Relaxed structures: Fm-3m NbN(100) on Fddd TiSi2(111)

9 cells of NbN(100) on 4 of TiSi2(111), with [011] along [1-21]; the film is strained by +4.9% and −1.7% in the plane and −0.2% along its normal. The learned potential PET-MAD placed the film on the substrate, for up to three pairs of terminations. DFT then relaxed up to 6 Å on each side of the interface, with the rest of the substrate held and the rest of the film rigid, and the same atoms of each slab alone.

The interface (54 N, 54 Nb, 64 Si and 32 Ti atoms), relaxed in r2SCAN+rVV10:
204
Lattice="8.3134 -4.729 0 2.399 9.4581 0 0 0 40.32" pbc="T T F"
Si 2.395 -0.76 6.809
Si 7.151 -0.76 6.809
Si 3.594 3.969 6.809
Si 8.351 3.969 6.809
Si 8.448 -2.696 7.388
Si 4.891 2.034 7.388
Si 9.648 2.034 7.388
Si 6.091 6.763 7.388
Ti 4.818 -0.42 7.732
Ti 1.262 4.309 7.732
Ti 6.018 4.309 7.732
Ti 2.461 9.039 7.732
Ti 5.993 -3.191 8.532
Ti 2.436 1.538 8.532
Ti 7.193 1.538 8.532
Ti 3.636 6.267 8.532
Si 2.482 -0.974 9.144
Si 7.238 -0.974 9.144
Si 3.681 3.755 9.144
Si 8.438 3.755 9.144
Si 8.402 -3.79 9.874
Si 4.845 0.939 9.874
Si 9.602 0.939 9.874
Si 6.045 5.668 9.874
Si 4.775 -1.561 10.146
Si 1.218 3.168 10.146
Si 5.975 3.168 10.146
Si 2.418 7.897 10.146
Si 2.374 0.414 11.12
Si 7.13 0.414 11.12
Si 3.574 5.144 11.12
Si 8.33 5.144 11.12
Ti 7.188 -2.147 11.43
Ti 3.631 2.582 11.43
Ti 8.388 2.582 11.43
Ti 4.831 7.311 11.43
Ti 4.798 -0.218 12.337
Ti 1.241 4.511 12.337
Ti 5.998 4.511 12.337
Ti 2.441 9.24 12.337
Si 4.819 -2.74 12.661
Si 1.262 1.989 12.661
Si 6.018 1.989 12.661
Si 2.461 6.718 12.661
Si 2.441 -0.826 13.59
Si 7.197 -0.826 13.59
Si 3.64 3.903 13.59
Si 8.397 3.903 13.59
Si 7.135 -3.327 13.871
Si 3.578 1.402 13.871
Si 8.334 1.402 13.871
Si 4.777 6.131 13.871
Si 4.757 -1.414 14.8
Si 1.2 3.315 14.8
Si 5.956 3.315 14.8
Si 2.399 8.044 14.8
Ti 1.22 0.793 15.124
Ti 5.977 0.793 15.124
Ti 2.42 5.522 15.124
Ti 7.176 5.522 15.124
Ti 7.124 -2.019 16.047
Ti 8.342 2.721 16.035
Ti 3.578 2.731 16.087
Ti 4.799 7.427 16.068
Si 8.288 0.151 16.208
Si 3.648 0.161 16.331
Si 4.836 4.91 16.383
Si 9.591 4.904 16.362
Si 4.792 -2.591 17.288
Si 6.029 2.11 17.333
Si 1.202 2.183 17.288
Si 2.582 6.949 17.264
Si 1.19 -0.343 17.573
Si 5.932 -0.337 17.604
Si 7.127 4.319 17.597
Si 2.388 4.379 17.675
Si 8.855 1.391 18.08
Si 7.132 -3.196 18.414
Si 3.487 1.46 18.363
Si 4.779 6.231 18.549
Ti 8.28 -0.932 18.845
Ti 3.623 -0.986 18.91
Ti 4.672 3.656 18.872
Ti 9.531 3.733 19.011
Ti 1.155 0.931 19.702
Ti 7.163 5.71 19.697
Si 6.011 -1.622 19.932
Ti 5.85 0.87 19.977
Si 2.129 3.269 20.095
Si 3.844 7.905 20.053
Si 8.335 1.471 20.242
Si 6.876 3.309 20.16
Ti 2.537 5.731 20.245
Si 3.563 1.503 20.803
Si 7.179 -3.718 20.855
Si 5.07 4.939 20.936
Nb 2.267 8.259 22.039
Nb 1.252 1.532 22.342
N 2.556 6.18 22.429
N 6.266 0.453 22.529
Nb 7.441 4.872 22.52
Nb 4.937 6.879 22.516
N 4.682 -2.324 22.583
N 8.344 3.018 22.63
Nb 2.727 4 22.646
N 7.341 -3.862 22.671
Nb 6.651 -1.518 22.681
N 8.89 -1.191 22.731
Nb 4.006 -0.245 22.704
Nb 8.747 0.973 22.723
N 3.493 1.969 22.669
Nb 6.038 2.497 22.709
N 5.202 4.551 22.716
N 1.759 -0.579 22.83
Nb 4.599 -2.11 24.725
N 1.155 1.457 24.696
Nb 7.877 2.994 24.712
N 7.579 5.199 24.744
Nb 2.337 6.126 24.652
N 4.7 6.711 24.728
N 6.887 -1.75 24.823
Nb 6.095 0.333 24.767
N 5.589 2.463 24.842
N 10.195 3.488 24.753
N 3.129 4.131 24.801
Nb 7.405 -3.888 24.892
Nb 9.17 -1.137 24.873
Nb 1.621 -0.644 24.91
N 3.837 -0.056 24.854
N 8.388 0.875 24.873
Nb 3.234 2 24.851
Nb 5.388 4.617 24.902
N 4.495 -2.336 26.94
N 6.391 0.486 26.948
N 8.112 2.996 26.946
Nb 2.709 4.09 26.942
Nb 7.25 4.971 26.917
N 2.556 6.239 26.907
N 7.095 -3.816 27.011
Nb 6.54 -1.649 26.988
N 8.805 -1.29 27.004
Nb 4.192 -0.158 27.01
Nb 8.704 0.898 27.039
Nb 1.11 1.325 26.96
N 3.393 1.95 26.993
Nb 5.882 2.57 27.037
Nb 10.386 3.615 26.998
N 4.965 4.516 27.002
Nb 4.787 6.671 27
N 1.936 -0.692 27.052
Nb 7.096 -3.858 29.148
Nb 4.325 -2.282 29.148
N 6.573 -1.758 29.148
Nb 8.819 -1.231 29.148
Nb 1.554 -0.705 29.148
N 3.802 -0.181 29.148
Nb 6.048 0.345 29.148
N 8.297 0.87 29.148
N 1.031 1.395 29.148
Nb 3.277 1.922 29.148
N 5.526 2.446 29.148
Nb 7.772 2.973 29.148
N 10.02 3.497 29.148
N 2.754 4.022 29.148
Nb 5.001 4.549 29.148
N 7.249 5.073 29.148
Nb 2.229 6.125 29.148
N 4.478 6.65 29.148
N 7.351 -3.81 31.291
N 4.58 -2.233 31.291
N 9.074 -1.183 31.291
N 1.809 -0.657 31.291
N 6.303 0.394 31.291
N 3.532 1.97 31.291
N 8.027 3.021 31.291
N 5.255 4.597 31.291
N 2.484 6.174 31.291
Nb 6.838 -1.702 31.422
Nb 4.067 -0.125 31.422
Nb 8.562 0.926 31.422
Nb 1.296 1.451 31.422
Nb 5.79 2.502 31.422
Nb 10.285 3.553 31.422
Nb 3.019 4.078 31.422
Nb 7.514 5.129 31.422
Nb 4.743 6.706 31.422
Nb 7.112 -3.845 33.361
Nb 4.341 -2.268 33.361
Nb 8.835 -1.217 33.361
Nb 1.57 -0.692 33.361
Nb 6.064 0.359 33.361
Nb 3.293 1.935 33.361
Nb 7.788 2.986 33.361
Nb 5.017 4.563 33.361
Nb 2.245 6.139 33.361
N 6.622 -1.738 33.618
N 3.851 -0.161 33.618
N 8.345 0.89 33.618
N 1.08 1.415 33.618
N 5.574 2.466 33.618
N 10.069 3.517 33.618
N 2.803 4.042 33.618
N 7.297 5.093 33.618
N 4.526 6.67 33.618

The strained slab of Fm-3m NbN(100) alone (54 N and 54 Nb atoms), relaxed in r2SCAN+rVV10:
108
Lattice="8.3134 -4.729 0 2.399 9.4581 0 0 0 25.6" pbc="T T F"
N 7.59 -3.808 7.107
N 4.847 -2.225 7.12
N 6.466 0.448 7.106
N 9.113 -1.193 7.221
N 2.041 -0.694 7.19
N 8.204 3.073 7.178
N 3.62 1.991 7.35
N 2.528 6.151 7.349
N 5.411 4.647 7.385
Nb 7.014 -1.683 7.479
Nb 4.405 -0.081 7.507
Nb 8.533 0.993 7.514
Nb 1.379 1.314 7.515
Nb 7.907 5.16 7.501
Nb 5.169 6.767 7.525
Nb 2.235 8.273 7.542
Nb 6.044 2.595 7.555
Nb 2.843 4.064 7.553
Nb 7.345 -3.841 9.416
Nb 4.564 -2.19 9.421
Nb 1.757 -0.691 9.441
Nb 6.261 0.381 9.417
N 6.964 -1.683 9.533
Nb 3.42 1.929 9.525
Nb 7.922 3.027 9.456
Nb 0.992 3.61 9.492
Nb 5.431 4.583 9.536
N 4.011 -0.121 9.606
N 8.5 0.908 9.575
N 1.214 1.448 9.601
N 5.694 2.453 9.64
N 10.207 3.49 9.611
N 3.241 4.073 9.632
N 7.583 5.175 9.611
Nb 2.434 6.081 9.579
N 4.741 6.668 9.588
N 7.471 -3.781 11.674
N 4.711 -2.228 11.676
N 9.214 -1.171 11.703
N 1.938 -0.66 11.697
N 6.413 0.405 11.671
N 3.634 1.97 11.74
N 8.141 3.046 11.695
N 5.404 4.62 11.739
Nb 8.661 0.933 11.817
Nb 1.399 1.431 11.828
N 2.589 6.189 11.757
Nb 7.014 -1.67 11.864
Nb 4.24 -0.118 11.868
Nb 5.94 2.521 11.858
Nb 3.2 4.097 11.867
Nb 7.717 5.158 11.89
Nb 4.921 6.724 11.868
Nb 2.116 8.311 11.852
Nb 7.104 -3.862 13.935
Nb 4.333 -2.286 13.935
N 6.581 -1.762 13.935
Nb 8.827 -1.235 13.935
Nb 1.562 -0.71 13.935
N 3.81 -0.185 13.935
Nb 6.056 0.341 13.935
N 8.305 0.865 13.935
N 1.039 1.391 13.935
Nb 3.285 1.917 13.935
N 5.533 2.442 13.935
Nb 7.78 2.968 13.935
N 10.028 3.493 13.935
N 2.762 4.018 13.935
Nb 5.008 4.545 13.935
N 7.257 5.069 13.935
Nb 2.237 6.121 13.935
N 4.486 6.645 13.935
N 7.359 -3.814 16.078
N 4.588 -2.238 16.078
N 9.082 -1.187 16.078
N 1.817 -0.661 16.078
N 6.311 0.389 16.078
N 3.54 1.966 16.078
N 8.034 3.017 16.078
N 5.263 4.593 16.078
N 2.492 6.17 16.078
Nb 6.846 -1.706 16.209
Nb 4.075 -0.13 16.209
Nb 8.569 0.921 16.209
Nb 1.304 1.447 16.209
Nb 5.798 2.498 16.209
Nb 10.293 3.549 16.209
Nb 3.027 4.074 16.209
Nb 7.522 5.125 16.209
Nb 4.751 6.701 16.209
Nb 7.12 -3.849 18.148
Nb 4.349 -2.273 18.148
Nb 8.843 -1.222 18.148
Nb 1.578 -0.696 18.148
Nb 6.072 0.355 18.148
Nb 3.301 1.931 18.148
Nb 7.796 2.982 18.148
Nb 5.025 4.558 18.148
Nb 2.253 6.135 18.148
N 6.63 -1.742 18.406
N 3.859 -0.166 18.406
N 8.353 0.885 18.406
N 1.087 1.411 18.406
N 5.582 2.462 18.406
N 10.076 3.513 18.406
N 2.811 4.038 18.406
N 7.305 5.089 18.406
N 4.534 6.665 18.406
